Relaxed structures from a DFT study of an As dangling bond (backed by one As, one Ga and one In) near the interface of Al2O3 on As-terminated In0.5Ga0.5As(001)

They can include metastable forms and reference structures, such as a clean host or a free molecule. Learned potentials proposed many of the starting structures, and made any amorphous part.

A reaction's end (Al58As56FGa24H4In24O81, net moment 1 μB), relaxed in r2SCAN:
248
Lattice="11.849 0 0 0 11.7451 0 -0.5169 -0.4714 31.2563" pbc="T T T"
As 0.93 0.814 0.188
As 4.099 4.717 0.188
As 7.899 2.119 0.256
As 8.08 7.728 0.252
As 10.609 4.873 0.374
H 5.184 5.764 0.4
As 0.618 6.55 0.403
As 9.469 9.753 0.488
As 3.799 9.768 0.633
H 2.84 8.68 1.03
In 11.776 2.812 1.533
Ga 8.495 0.039 1.706
In 5.703 3.002 1.669
In 5.89 8.563 1.693
In 11.56 8.702 1.719
Ga 2.55 11.674 1.718
Ga 2.539 5.708 1.836
Ga 8.996 5.96 1.87
As 4.117 1.385 3.057
As 10.062 1.415 3.076
As 7.37 4.45 3.116
As 4.11 7.173 3.168
As 1.335 10.127 3.23
As 7.278 10.198 3.22
As 1.377 4.149 3.297
As 10.142 7.353 3.479
Ga 8.678 2.857 4.567
In 11.569 11.647 4.631
In 5.654 -0.056 4.652
Ga 2.828 2.784 4.692
In 5.707 5.747 4.693
Ga 2.769 8.681 4.652
In 11.694 5.702 4.76
Ga 8.668 8.786 4.776
As 1.404 1.316 6.105
As 7.321 1.391 6.078
As 10.011 4.264 6.142
As 4.104 10.172 6.124
As 4.158 4.248 6.171
As 1.444 7.217 6.159
As 7.277 7.267 6.153
As 10.049 10.217 6.204
Ga 8.668 -0.059 7.604
In 5.756 2.799 7.647
In 11.662 2.803 7.584
Ga 2.782 5.738 7.608
Ga 8.657 5.775 7.595
In 5.701 8.73 7.644
In 11.663 8.687 7.623
Ga 2.744 11.615 7.614
As 4.133 1.322 9.089
As 10.056 1.359 9.066
As 1.397 4.289 9.058
As 7.321 4.316 9.095
As 4.124 7.201 9.071
As 10.032 7.223 9.074
As 1.406 10.153 9.1
As 7.325 10.208 9.079
Ga 2.768 2.823 10.523
Ga 8.714 2.841 10.521
In 11.612 5.721 10.541
Ga 2.761 8.64 10.546
In 5.744 -0.112 10.606
In 11.645 -0.111 10.551
In 5.692 5.755 10.584
Ga 8.681 8.726 10.55
As 1.381 1.4 11.988
As 7.36 1.425 12.016
As 10.069 4.222 12.046
As 1.355 7.183 11.997
As 7.301 7.243 12.006
As 4.175 10.065 11.99
As 10.068 10.176 12.036
As 4.115 4.25 12.052
Ga 2.786 -0.143 13.303
Ga 8.651 5.722 13.406
Ga 8.753 -0.007 13.479
Ga 2.662 5.681 13.479
In -0.198 8.666 13.509
In -0.173 2.803 13.605
In 5.786 2.853 13.563
In 5.746 8.654 13.601
As 4.133 1.252 14.791
As 1.422 10.261 14.813
As 4.002 7.12 14.925
As 9.965 7.146 14.873
As 7.41 10.284 14.89
As 10.122 1.346 15.141
As 1.385 4.256 15.139
As 7.316 4.427 15.057
Ga 8.777 8.787 16.315
Ga 2.847 8.865 16.268
In 5.624 -0.193 16.379
Ga 2.78 2.526 16.418
Ga 8.697 2.933 16.473
In 11.52 5.787 16.487
In -0.092 -0.227 16.62
In 5.508 5.724 16.578
As 0.754 7.977 17.494
As 6.584 7.97 17.51
H 8.428 0.325 17.733
As 2.12 0.58 17.791
As 7.323 1.364 17.773
As 4.559 3.519 17.753
As 10.639 9.467 17.925
As 4.667 9.599 17.859
As 9.993 4.494 18.24
H 1.082 7.689 18.945
Al 3.014 3.943 19.453
O 9.612 -0.259 19.742
O 1.411 4.655 19.756
O 6.881 5.889 19.82
Al -0.159 3.732 19.863
Al 6.924 7.835 19.908
O 0.006 1.945 19.974
Al 8.637 5.698 19.972
Al 1.582 1.041 20.101
Al 7.477 1.736 20.208
O 6.949 9.608 20.181
O 4.531 0.346 20.307
O 8.783 7.473 20.394
Al 10.415 1.026 20.511
O 9.151 2.316 20.523
Al 8.342 10.657 20.529
O 3.827 5.152 20.57
Al 5.638 10.815 20.623
O 2.753 2.481 20.65
O 6.104 2.785 20.712
Al 4.506 1.952 20.78
Al 5.482 5.739 20.882
O 7.136 0.157 20.957
Al 2.133 5.829 21.057
O 5.458 7.508 21.083
O 1.157 -0.134 21.306
O 2.638 7.507 21.418
O 11.143 3.877 21.574
O 8.747 4.941 21.595
O 0.394 6.382 21.616
Al 9.858 8.232 21.658
O -0.3 8.887 21.866
O 9.133 9.851 21.888
Al 9.36 3.309 22.014
Al 4.147 8.312 22.012
O 4.749 10.028 22.01
O 10.514 0.697 22.281
O 6.254 5.12 22.405
Al 1.085 7.843 22.413
Al 0.654 10.402 22.414
O 4.421 2.648 22.504
Al 6.195 3.318 22.466
O 1.984 4.735 22.506
O 7.813 2.541 22.643
Al 0.184 4.973 22.635
Al 2.71 3.173 22.773
Al 7.946 5.88 22.92
O 9.299 7.149 22.982
O 1.943 9.382 23.044
Al 9.743 10.807 23.248
O 1.233 2.385 23.333
Al 11.413 1.761 23.387
Al 4.827 10.967 23.575
O 5.921 0.741 23.745
O 10.127 2.962 23.665
O 4.114 7.708 23.713
O 11.411 10.719 23.864
O 8.495 0.013 24.022
Al 7.508 1.473 24.027
O 3.561 0.507 24.098
O 1.235 7.28 24.118
O 7.11 7.032 24.229
O 6.136 3.147 24.315
O -0.398 5.143 24.326
Al 4.659 1.929 24.426
O 8.342 4.829 24.379
O 6.163 9.996 24.365
O 9.052 9.426 24.534
O 3.238 3.283 24.613
Al 8.822 7.706 24.617
Al 2.596 8.565 24.57
Al 5.413 7.183 24.774
O 3.799 9.959 24.837
Al 9.976 4.239 24.903
Al 7.73 10.456 24.989
O -0.038 1.344 25.068
Al 6.702 4.629 25.1
Al 1.504 2.356 25.226
O 5.136 5.476 25.251
Al 0.84 6.028 25.339
Al -0.166 -0.36 25.513
Al 3.03 -0.305 25.642
O 7.93 1.646 25.826
Al 3.633 4.604 25.783
O 2.511 5.889 25.934
O 9.6 6.96 25.944
O 1.405 10.7 25.866
Al 5.331 9.851 25.987
O 0.999 3.696 26.228
O 2.474 1.29 26.274
O 4.965 1.948 26.25
O 5.355 8.088 26.303
O 2.288 8.415 26.332
O 9.886 3.408 26.453
O 10.324 -0.022 26.602
O 7.078 10.301 26.61
Al 9.559 1.59 26.677
Al 6.581 2.32 26.749
O 6.832 4.085 26.746
O 4.398 11.099 26.88
O 0.335 6.645 26.958
O 11.227 9.244 27.101
Al 10.642 7.573 27.185
Al 1.175 9.558 27.304
O 3.562 3.852 27.425
Al 3.521 2.042 27.503
Al 2.209 6.967 27.464
Al 1.116 3.659 27.971
Al 5.256 7.612 28.03
O 3.882 6.52 28.244
Al 9.715 3.726 28.283
Al 6.782 4.824 28.344
Al 7.663 10.081 28.283
Al 10.668 10.615 28.271
O 0.572 11.133 28.277
O 6.901 2.043 28.426
O 9.385 1.977 28.432
O 6.621 6.558 28.393
O 8.316 8.505 28.372
O 1.87 2.144 28.596
Al 4.757 11.263 28.632
O 11.373 4.146 28.659
O 1.74 5.281 28.682
O 1.808 8.423 28.665
O 8.983 11.194 28.696
O 8.486 4.919 28.75
O 10.318 6.786 28.764
O 4.727 9.129 28.78
O 4.448 1.365 28.887
Al 3.651 4.881 28.947
Al 8.444 6.885 29.018
O 6.499 11.206 29.053
Al 8.018 0.854 29.217
O 5.436 4.11 29.231
Al -0.053 5.812 29.199
O 3.025 11.047 29.227
Al 1.577 0.458 29.292
Al 3.091 9.277 29.516
Al 5.67 2.362 29.687
F 10.78 9.627 29.667

A reaction's end (Al58As56FGa24H3In24O81), relaxed in r2SCAN:
247
Lattice="11.849 0 0 0 11.7451 0 -0.5169 -0.4714 31.2563" pbc="T T T"
As 7.938 2.134 0.214
As 4.136 4.722 0.204
As 8.168 7.783 0.234
As 0.963 0.776 0.25
As 10.687 4.87 0.4
H 5.248 5.747 0.372
As 0.692 6.554 0.488
As 3.493 9.372 0.641
As 9.682 9.731 0.651
In 5.833 8.753 1.526
In 0.007 2.803 1.568
Ga 2.684 11.494 1.605
Ga 8.554 0.114 1.681
In 5.725 2.975 1.688
Ga 9.037 5.959 1.849
Ga 2.647 5.756 1.9
In 11.73 8.607 1.97
As 4.152 1.31 3.021
As 10.127 1.424 3.1
As 7.413 4.438 3.107
As 7.367 10.182 3.144
As 4.23 7.218 3.173
As 1.469 4.144 3.305
As 1.446 10.16 3.325
As 10.154 7.265 3.546
Ga 8.723 2.854 4.574
In 5.744 11.667 4.61
Ga 2.891 2.733 4.68
In 5.745 5.738 4.692
Ga 2.861 8.657 4.682
In 11.617 11.643 4.667
In 11.765 5.642 4.802
Ga 8.695 8.76 4.785
As 1.456 1.31 6.129
As 7.366 1.377 6.079
As 4.194 10.171 6.129
As 4.205 4.217 6.168
As 10.055 4.235 6.172
As 1.497 7.204 6.171
As 7.314 7.242 6.169
As 10.078 10.199 6.208
Ga 8.703 -0.074 7.609
In 5.796 2.777 7.649
In 11.707 2.781 7.611
Ga 2.826 5.711 7.607
Ga 8.703 5.763 7.607
In 11.702 8.668 7.623
Ga 2.807 11.598 7.613
In 5.749 8.713 7.66
As 4.173 1.311 9.102
As 10.09 1.337 9.08
As 1.437 4.279 9.073
As 7.357 4.3 9.1
As 4.16 7.183 9.075
As 10.072 7.214 9.087
As 1.449 10.139 9.095
As 7.364 10.196 9.094
Ga 2.802 2.809 10.532
Ga 8.746 2.827 10.526
Ga 2.792 8.624 10.545
In -0.165 -0.134 10.553
In 5.777 -0.128 10.614
In 5.726 5.739 10.585
In 11.646 5.709 10.55
Ga 8.718 8.716 10.56
As 1.406 1.388 11.994
As 7.387 1.415 12.024
As 1.383 7.176 12.005
As 7.327 7.234 12.009
As 4.199 10.053 11.996
As 10.101 10.168 12.047
As 4.142 4.243 12.06
As 10.094 4.214 12.053
Ga 2.807 -0.155 13.305
Ga 8.673 5.716 13.408
Ga 8.778 -0.016 13.483
Ga 2.687 5.673 13.484
In -0.172 8.654 13.515
In -0.152 2.79 13.607
In 5.808 2.843 13.564
In 5.768 8.641 13.603
As 4.149 1.248 14.792
As 1.44 10.255 14.82
As 4.019 7.116 14.934
As 9.982 7.143 14.878
As 7.429 10.276 14.892
As 10.137 1.343 15.149
As 1.399 4.252 15.142
As 7.329 4.425 15.058
Ga 8.796 8.785 16.32
Ga 2.859 8.859 16.274
In 5.638 -0.2 16.37
Ga 2.788 2.523 16.412
Ga 8.705 2.933 16.469
In 11.533 5.783 16.49
In -0.082 -0.234 16.621
In 5.524 5.72 16.584
As 0.765 7.974 17.503
As 6.592 7.974 17.51
H 8.426 0.333 17.742
As 2.125 0.586 17.792
As 7.32 1.371 17.766
As 4.557 3.517 17.763
As 10.652 9.464 17.937
As 4.677 9.604 17.862
As 9.979 4.51 18.24
H 1.097 7.687 18.955
Al 2.992 3.954 19.439
O 9.592 -0.25 19.745
O 1.389 4.665 19.745
O 6.863 5.896 19.82
Al -0.182 3.744 19.858
Al 6.905 7.845 19.907
O -0.018 1.956 19.964
Al 8.619 5.71 19.968
Al 1.56 1.055 20.087
Al 7.449 1.748 20.197
O 6.925 9.615 20.191
O 4.501 0.359 20.314
O 8.761 7.485 20.395
Al 10.389 1.043 20.503
O 9.122 2.33 20.52
Al 8.315 10.669 20.524
O 3.803 5.166 20.559
Al 5.606 10.823 20.614
O 2.726 2.501 20.654
O 6.08 2.8 20.706
Al 4.481 1.97 20.763
O 7.108 0.169 20.947
Al 5.458 5.747 20.873
Al 2.11 5.844 21.039
O 5.437 7.515 21.082
O 1.129 -0.121 21.289
O 2.615 7.522 21.408
O 11.125 3.873 21.579
O 8.723 4.958 21.596
O 0.366 6.396 21.593
Al 9.831 8.244 21.657
O -0.325 8.898 21.853
O 9.11 9.867 21.885
Al 9.322 3.324 22.012
Al 4.127 8.317 22.008
O 4.712 10.037 22.006
O 10.486 0.728 22.28
O 6.223 5.131 22.402
Al 1.062 7.854 22.394
Al 0.634 10.408 22.385
O 4.396 2.657 22.498
Al 6.162 3.331 22.461
O 1.962 4.758 22.493
O 7.778 2.548 22.638
Al 0.162 4.993 22.62
Al 2.689 3.194 22.743
Al 7.909 5.898 22.916
O 9.271 7.162 22.983
O 1.911 9.395 23.043
Al 9.72 10.837 23.231
Al 11.388 1.828 23.35
O 1.217 2.409 23.312
Al 4.774 10.973 23.572
O 5.876 0.741 23.747
O 10.084 2.996 23.667
O 4.088 7.715 23.713
O 11.394 10.732 23.84
O 8.454 0.018 24.009
Al 7.46 1.478 24.013
O 3.515 0.511 24.107
O 1.221 7.28 24.089
O 7.077 7.056 24.224
O 6.102 3.148 24.311
O 11.426 5.162 24.308
Al 4.617 1.937 24.428
O 8.298 4.848 24.375
O 6.112 9.993 24.357
O 9.034 9.435 24.536
O 3.205 3.298 24.607
Al 8.796 7.711 24.62
Al 2.565 8.556 24.564
Al 5.382 7.185 24.779
O 3.745 9.965 24.845
Al 9.941 4.288 24.896
O -0.069 1.398 25.036
Al 7.687 10.446 24.957
Al 6.667 4.626 25.102
Al 1.496 2.391 25.208
O 5.105 5.478 25.259
Al 0.815 6.047 25.319
Al -0.162 -0.296 25.434
Al 2.995 -0.3 25.664
O 7.888 1.66 25.805
Al 3.596 4.609 25.799
O 2.48 5.901 25.933
O 9.57 6.941 25.939
Al 5.293 9.849 25.985
O 1.336 10.742 25.956
O 0.964 3.706 26.224
O 2.436 1.305 26.269
O 4.92 1.966 26.253
O 5.315 8.088 26.311
O 2.218 8.435 26.322
O 9.847 3.443 26.441
O 10.301 0.01 26.524
Al 9.518 1.643 26.612
O 7.063 10.287 26.588
Al 6.539 2.325 26.748
O 6.806 4.089 26.749
O 0.297 6.68 26.902
O 4.383 11.111 26.874
Al 10.59 7.525 27.219
O 11.133 9.223 27.257
O 3.494 3.847 27.442
Al 1.118 9.547 27.354
Al 3.477 2.028 27.526
Al 2.14 6.977 27.467
Al 1.083 3.655 27.969
Al 5.198 7.611 28.044
Al 10.583 10.756 28.055
O 3.824 6.519 28.242
Al 9.675 3.709 28.286
Al 6.742 4.835 28.349
O 8.333 8.458 28.306
Al 7.641 10.024 28.252
O 9.352 1.94 28.376
O 6.865 2.013 28.415
O 6.569 6.567 28.438
O 0.431 11.098 28.405
O 1.82 2.12 28.598
Al 4.718 11.213 28.64
O 11.335 4.103 28.674
O 1.674 5.277 28.703
O 1.759 8.425 28.664
O 8.984 11.132 28.697
O 8.448 4.904 28.761
O 10.317 6.74 28.804
O 4.682 9.148 28.773
O 4.417 1.334 28.899
Al 3.599 4.884 28.965
O 6.498 11.17 29.026
Al 8.431 6.873 29.062
Al 7.973 0.813 29.194
O 5.402 4.089 29.207
O 2.946 11.024 29.174
Al 1.526 0.448 29.343
Al -0.105 5.734 29.337
Al 3.043 9.263 29.579
Al 5.638 2.349 29.686
F 10.082 9.348 30.343

A reaction's end (Al58As56FGa24H4In24O81, net moment 1 μB), relaxed in HSE06:
248
Lattice="11.849 0 0 0 11.7451 0 -0.5169 -0.4714 31.2563" pbc="T T T"
As 4.133 4.699 0.184
As 1.415 1.167 0.302
As 7.915 2.051 0.259
As 8.027 7.67 0.273
As 10.581 4.803 0.355
H 5.226 5.729 0.425
As 0.605 6.457 0.421
As 3.431 9.276 0.621
As 9.455 9.626 0.65
In 5.745 8.645 1.573
In 11.625 2.808 1.682
In 5.696 2.928 1.658
Ga 2.747 11.37 1.684
Ga 8.411 11.676 1.724
Ga 2.565 5.69 1.844
In 11.611 8.563 1.793
Ga 8.95 5.899 1.856
As 4.119 1.292 3.041
As 10.007 1.286 3.111
As 7.343 4.381 3.119
As 4.129 7.137 3.175
As 7.171 10.129 3.232
As 1.385 4.11 3.3
As 1.31 10.087 3.25
As 10.11 7.256 3.489
Ga 8.65 2.804 4.577
Ga 2.758 8.61 4.647
Ga 2.807 2.695 4.682
In 5.678 5.691 4.696
In 5.629 11.633 4.687
In 11.562 11.576 4.679
In 11.682 5.638 4.784
Ga 8.618 8.715 4.755
As 1.381 1.264 6.128
As 7.3 1.337 6.096
As 4.073 10.118 6.14
As 4.139 4.174 6.165
As 9.998 4.201 6.153
As 1.418 7.171 6.169
As 7.249 7.201 6.161
As 10.008 10.143 6.202
In 11.645 2.755 7.603
Ga 2.766 5.681 7.604
Ga 8.642 5.724 7.603
In 11.635 8.634 7.629
In 5.682 8.679 7.643
Ga 2.725 11.558 7.635
Ga 8.649 11.629 7.614
In 5.737 2.749 7.657
As 4.121 1.275 9.102
As 10.043 1.306 9.075
As 1.378 4.245 9.068
As 7.298 4.269 9.103
As 4.109 7.152 9.072
As 10.017 7.174 9.087
As 1.373 10.102 9.112
As 7.299 10.156 9.086
Ga 2.758 2.784 10.534
Ga 8.7 2.797 10.526
In 5.733 -0.154 10.613
In 11.631 -0.153 10.566
In 5.679 5.718 10.587
In 11.604 5.684 10.552
Ga 2.745 8.596 10.551
Ga 8.666 8.685 10.56
As 1.364 1.364 11.997
As 7.343 1.385 12.025
As 1.341 7.146 12.012
As 7.279 7.208 12.014
As 4.164 10.027 11.996
As 10.056 10.14 12.047
As 4.109 4.217 12.062
As 10.06 4.186 12.05
Ga 2.781 -0.172 13.31
Ga 8.641 5.691 13.407
Ga 8.745 -0.037 13.489
Ga 2.66 5.651 13.493
In -0.204 8.64 13.516
In -0.18 2.775 13.61
In 5.781 2.824 13.567
In 5.734 8.626 13.608
As 4.129 1.233 14.8
As 1.413 10.235 14.82
As 3.999 7.099 14.943
As 9.958 7.122 14.871
As 7.39 10.258 14.896
As 10.121 1.323 15.149
As 1.371 4.233 15.148
As 7.305 4.402 15.061
Ga 8.769 8.765 16.308
Ga 2.841 8.851 16.28
In 5.618 -0.207 16.384
Ga 2.772 2.51 16.426
Ga 8.7 2.921 16.477
In 11.516 5.779 16.484
In -0.087 -0.239 16.62
In 5.511 5.707 16.584
As 0.731 7.973 17.489
As 6.571 7.962 17.511
H 8.434 0.311 17.73
As 2.131 0.553 17.794
As 7.327 1.348 17.774
As 4.573 3.495 17.755
As 10.631 9.46 17.906
As 4.671 9.586 17.86
As 10.006 4.495 18.248
H 1.05 7.677 18.94
Al 3.04 3.956 19.458
O 9.632 -0.229 19.737
O 1.441 4.669 19.759
O 6.908 5.909 19.83
Al -0.132 3.751 19.87
Al 6.943 7.853 19.908
O 0.031 1.965 19.972
Al 8.661 5.719 19.98
Al 1.599 1.051 20.1
Al 7.508 1.744 20.204
O 6.974 9.629 20.17
O 4.567 0.366 20.3
O 8.803 7.493 20.4
Al 10.438 1.05 20.509
O 9.174 2.339 20.523
Al 8.368 10.677 20.517
O 3.859 5.17 20.565
Al 5.668 10.835 20.62
O 2.785 2.496 20.66
O 6.143 2.799 20.71
Al 4.543 1.972 20.763
Al 5.51 5.76 20.888
O 7.163 0.17 20.957
Al 2.164 5.846 21.055
O 5.483 7.527 21.088
O 1.158 -0.116 21.304
O 2.664 7.526 21.405
O 11.179 3.89 21.583
O 8.781 4.962 21.602
O 0.429 6.389 21.616
Al 9.866 8.256 21.666
O -0.286 8.895 21.861
O 9.159 9.882 21.88
Al 9.388 3.327 22.016
Al 4.167 8.335 22.004
O 4.771 10.051 22.001
O 10.536 0.728 22.278
O 6.288 5.135 22.406
Al 1.109 7.859 22.394
Al 0.66 10.413 22.402
O 4.462 2.667 22.495
Al 6.232 3.333 22.461
O 2.029 4.761 22.504
O 7.846 2.558 22.648
Al 0.23 4.983 22.643
Al 2.752 3.194 22.742
Al 7.978 5.891 22.926
O 9.302 7.176 22.988
O 1.961 9.402 23.017
Al 9.76 10.838 23.244
O 1.272 2.429 23.302
Al 11.459 1.802 23.351
Al 4.846 10.991 23.565
O 10.163 2.985 23.662
O 4.133 7.734 23.704
O 5.95 0.76 23.75
O 11.424 10.737 23.855
O 8.513 0.035 24.029
Al 7.53 1.5 24.034
O 3.592 0.531 24.091
O 1.253 7.314 24.1
O 6.173 3.167 24.313
O -0.367 5.169 24.333
O 7.126 7.024 24.254
O 6.17 10.008 24.348
Al 4.69 1.952 24.419
O 8.379 4.85 24.387
Al 2.608 8.596 24.548
O 9.058 9.447 24.514
O 3.268 3.299 24.6
Al 8.836 7.727 24.626
Al 5.419 7.195 24.771
O 3.816 9.983 24.818
Al 10.012 4.248 24.903
O 0.033 1.371 25.014
Al 7.733 10.467 24.961
Al 6.722 4.666 25.087
Al 1.559 2.38 25.2
O 5.14 5.489 25.234
Al 0.849 6.096 25.337
Al -0.111 -0.305 25.479
Al 3.059 -0.286 25.63
O 7.954 1.668 25.831
Al 3.633 4.63 25.772
O 1.431 10.706 25.825
O 2.512 5.913 25.933
O 9.629 7.038 25.967
Al 5.34 9.856 25.971
O 4.998 1.972 26.238
O 1.041 3.693 26.22
O 2.51 1.305 26.267
O 5.357 8.099 26.298
O 2.296 8.437 26.3
O 9.911 3.428 26.457
O 10.415 0.058 26.601
O 7.095 10.272 26.58
Al 9.572 1.625 26.687
Al 6.606 2.36 26.742
O 6.851 4.123 26.735
O 4.417 11.102 26.871
O 0.348 6.695 26.959
Al 10.655 7.62 27.233
O 11.248 9.291 27.239
Al 1.217 9.592 27.299
O 3.592 3.882 27.412
Al 3.568 2.072 27.478
Al 2.229 7.012 27.457
Al 1.152 3.684 27.954
Al 5.264 7.634 28.032
O 3.894 6.541 28.239
Al 7.701 10.083 28.238
O 0.683 11.225 28.203
Al 9.735 3.745 28.297
Al 6.798 4.854 28.337
Al 10.749 10.769 28.261
O 9.4 1.998 28.438
O 6.921 2.074 28.42
O 6.637 6.588 28.391
O 8.377 8.521 28.412
O 1.928 2.183 28.588
O -0.448 4.158 28.646
O 1.857 8.474 28.63
Al 4.792 11.242 28.624
O 9 11.222 28.603
O 8.504 4.947 28.741
O 1.758 5.297 28.684
O 10.353 6.811 28.805
O 4.761 9.155 28.784
O 4.476 1.37 28.862
Al 3.667 4.902 28.941
Al 8.456 6.894 29.05
O 6.544 11.216 29.012
Al 1.699 0.487 29.222
Al 8.009 0.846 29.187
O 5.46 4.129 29.225
Al -0.024 5.813 29.212
O 3.09 11.054 29.269
Al 3.128 9.278 29.58
Al 5.682 2.376 29.677
F 10.965 10.214 29.866
H 9.263 9.382 30.468

A reaction's end (Al58As56FGa24H4In24O81, net moment 1 μB), relaxed in HSE06:
248
Lattice="11.849 0 0 0 11.7451 0 -0.5169 -0.4714 31.2563" pbc="T T T"
As 0.936 0.814 0.19
As 4.124 4.726 0.185
As 7.908 2.121 0.251
As 8.087 7.728 0.267
As 10.623 4.866 0.361
H 5.202 5.779 0.398
As 0.618 6.541 0.389
As 9.478 9.733 0.527
As 3.797 9.758 0.631
H 2.837 8.667 1.025
In 11.791 2.815 1.529
Ga 8.5 0.045 1.705
In 5.705 2.999 1.659
In 5.895 8.575 1.688
In 11.58 8.678 1.727
Ga 2.566 11.678 1.713
Ga 2.546 5.711 1.823
Ga 9.006 5.947 1.863
As 4.132 1.385 3.056
As 10.078 1.418 3.069
As 7.373 4.44 3.107
As 4.123 7.176 3.155
As 1.344 10.125 3.221
As 7.281 10.2 3.214
As 1.383 4.155 3.291
As 10.151 7.341 3.475
Ga 8.687 2.854 4.564
Ga 2.778 8.681 4.648
In 11.579 11.645 4.622
In 5.664 -0.059 4.651
Ga 2.834 2.786 4.688
In 5.715 5.747 4.68
In 11.703 5.7 4.761
Ga 8.675 8.784 4.768
As 1.404 1.317 6.099
As 7.324 1.391 6.076
As 10.021 4.263 6.14
As 7.278 7.265 6.145
As 4.114 10.174 6.122
As 4.17 4.253 6.164
As 1.446 7.22 6.157
As 10.06 10.218 6.196
Ga 8.674 -0.061 7.601
In 5.761 2.801 7.641
In 11.667 2.802 7.582
Ga 2.789 5.74 7.606
Ga 8.663 5.776 7.592
In 5.708 8.729 7.638
In 11.668 8.689 7.619
Ga 2.749 11.617 7.612
As 4.142 1.327 9.085
As 10.065 1.359 9.065
As 1.397 4.29 9.055
As 7.32 4.317 9.093
As 4.134 7.205 9.07
As 10.041 7.226 9.071
As 1.405 10.155 9.099
As 7.325 10.207 9.075
Ga 2.772 2.826 10.523
Ga 8.716 2.841 10.52
In 11.617 5.724 10.539
Ga 2.765 8.644 10.546
In 5.749 -0.11 10.599
In 11.649 -0.11 10.552
In 5.696 5.757 10.581
Ga 8.686 8.727 10.55
As 1.379 1.404 11.988
As 7.358 1.424 12.016
As 10.075 4.228 12.043
As 1.355 7.186 11.999
As 7.298 7.246 12.005
As 4.183 10.071 11.989
As 10.075 10.179 12.038
As 4.123 4.255 12.053
Ga 2.791 -0.137 13.302
Ga 8.65 5.724 13.405
Ga 8.755 -0.006 13.482
Ga 2.668 5.686 13.482
In -0.194 8.668 13.509
In -0.173 2.808 13.602
In 5.787 2.853 13.562
In 5.747 8.658 13.599
As 4.136 1.261 14.798
As 1.425 10.262 14.81
As 4.009 7.13 14.93
As 9.969 7.15 14.871
As 7.401 10.285 14.893
As 10.126 1.353 15.141
As 1.378 4.263 15.14
As 7.311 4.428 15.058
Ga 8.777 8.79 16.31
Ga 2.847 8.873 16.273
In 5.622 -0.186 16.38
Ga 2.774 2.538 16.42
Ga 8.7 2.942 16.477
In 11.518 5.795 16.488
In -0.083 -0.218 16.607
In 5.507 5.728 16.577
As 0.74 7.992 17.482
As 6.575 7.977 17.509
H 8.433 0.33 17.729
As 2.128 0.577 17.788
As 7.324 1.366 17.771
As 4.565 3.52 17.755
As 10.642 9.483 17.905
As 4.678 9.604 17.857
As 10 4.496 18.243
H 1.066 7.705 18.933
Al 3.017 3.936 19.463
O 9.6 -0.255 19.745
O 1.416 4.646 19.766
O 6.882 5.893 19.828
Al -0.155 3.725 19.871
Al 6.919 7.833 19.911
O 0.002 1.937 19.977
Al 8.637 5.701 19.977
Al 1.574 1.027 20.102
Al 7.476 1.727 20.207
O 6.945 9.604 20.191
O 4.526 0.336 20.315
O 8.782 7.474 20.395
Al 10.409 1.023 20.516
O 9.146 2.314 20.526
Al 8.336 10.657 20.53
O 3.83 5.148 20.577
Al 5.633 10.808 20.627
O 2.758 2.473 20.663
O 6.102 2.771 20.717
Al 4.508 1.938 20.787
Al 5.483 5.736 20.886
O 7.127 0.151 20.953
Al 2.136 5.82 21.067
O 5.454 7.502 21.09
O 1.137 -0.149 21.302
O 2.636 7.5 21.424
O 11.145 3.87 21.579
O 8.75 4.938 21.597
O 0.402 6.367 21.626
Al 9.841 8.233 21.667
O -0.312 8.869 21.875
O 9.132 9.856 21.888
Al 9.359 3.304 22.016
Al 4.143 8.306 22.017
O 4.743 10.022 22.016
O 10.509 0.697 22.284
O 6.258 5.109 22.405
Al 1.081 7.831 22.418
Al 0.635 10.389 22.411
O 4.426 2.637 22.509
Al 6.196 3.308 22.468
O 1.991 4.726 22.511
O 7.813 2.534 22.648
Al 0.194 4.957 22.643
Al 2.715 3.162 22.763
Al 7.945 5.864 22.922
O 9.268 7.152 22.983
O 1.926 9.374 23.044
O 1.235 2.387 23.325
Al 9.732 10.805 23.257
Al 11.418 1.761 23.377
Al 4.818 10.962 23.58
O 10.131 2.958 23.662
O 4.106 7.708 23.718
O 5.919 0.736 23.757
O 11.398 10.715 23.866
O 8.484 0.009 24.031
Al 7.502 1.473 24.034
O 3.563 0.501 24.102
O 1.232 7.273 24.122
O 6.14 3.143 24.318
O -0.396 5.135 24.333
O 7.096 6.998 24.252
Al 4.657 1.924 24.43
O 8.346 4.821 24.379
O 6.146 9.987 24.369
O 9.025 9.42 24.527
O 3.236 3.275 24.607
Al 8.803 7.7 24.62
Al 2.583 8.562 24.569
Al 5.395 7.172 24.781
O 3.786 9.955 24.84
Al 9.978 4.226 24.901
Al 7.709 10.452 24.985
O -0.021 1.341 25.05
Al 6.695 4.641 25.088
Al 1.513 2.354 25.216
O 5.116 5.465 25.244
Al 0.834 6.03 25.348
Al -0.162 -0.351 25.509
Al 3.026 -0.307 25.644
O 7.925 1.646 25.829
Al 3.615 4.596 25.782
O 2.503 5.888 25.942
O 9.6 6.979 25.944
O 1.4 10.7 25.869
Al 5.317 9.842 25.99
O 4.96 1.954 26.25
O 1.012 3.69 26.223
O 2.475 1.288 26.27
O 5.343 8.08 26.305
O 2.267 8.412 26.327
O 9.883 3.402 26.452
O 10.342 -0.001 26.605
O 7.064 10.288 26.605
Al 9.547 1.592 26.686
Al 6.575 2.336 26.737
O 6.827 4.099 26.736
O 4.392 11.096 26.877
O 0.327 6.641 26.973
O 11.22 9.247 27.116
Al 10.635 7.58 27.19
Al 1.167 9.56 27.307
O 3.554 3.851 27.424
Al 3.516 2.042 27.499
Al 2.208 6.971 27.465
Al 1.123 3.658 27.965
Al 5.252 7.608 28.033
O 3.875 6.521 28.248
Al 9.711 3.729 28.284
Al 6.779 4.824 28.34
Al 7.653 10.084 28.276
Al 10.668 10.631 28.27
O 0.577 11.13 28.28
O 9.375 1.984 28.435
O 6.895 2.052 28.414
O 6.613 6.556 28.402
O 8.294 8.508 28.39
O 1.871 2.141 28.592
O 11.373 4.147 28.641
Al 4.755 11.27 28.624
O 8.48 4.921 28.745
O 1.74 5.275 28.683
O 1.815 8.429 28.66
O 8.97 11.205 28.664
O 10.306 6.789 28.762
O 4.73 9.127 28.777
O 4.445 1.367 28.881
Al 3.645 4.879 28.942
Al 8.433 6.888 29.024
O 6.495 11.213 29.045
Al 8.004 0.856 29.203
O 5.433 4.11 29.223
Al -0.057 5.813 29.175
O 3.032 11.049 29.231
Al 1.581 0.457 29.293
Al 3.098 9.28 29.51
Al 5.667 2.365 29.674
F 10.758 9.674 29.682
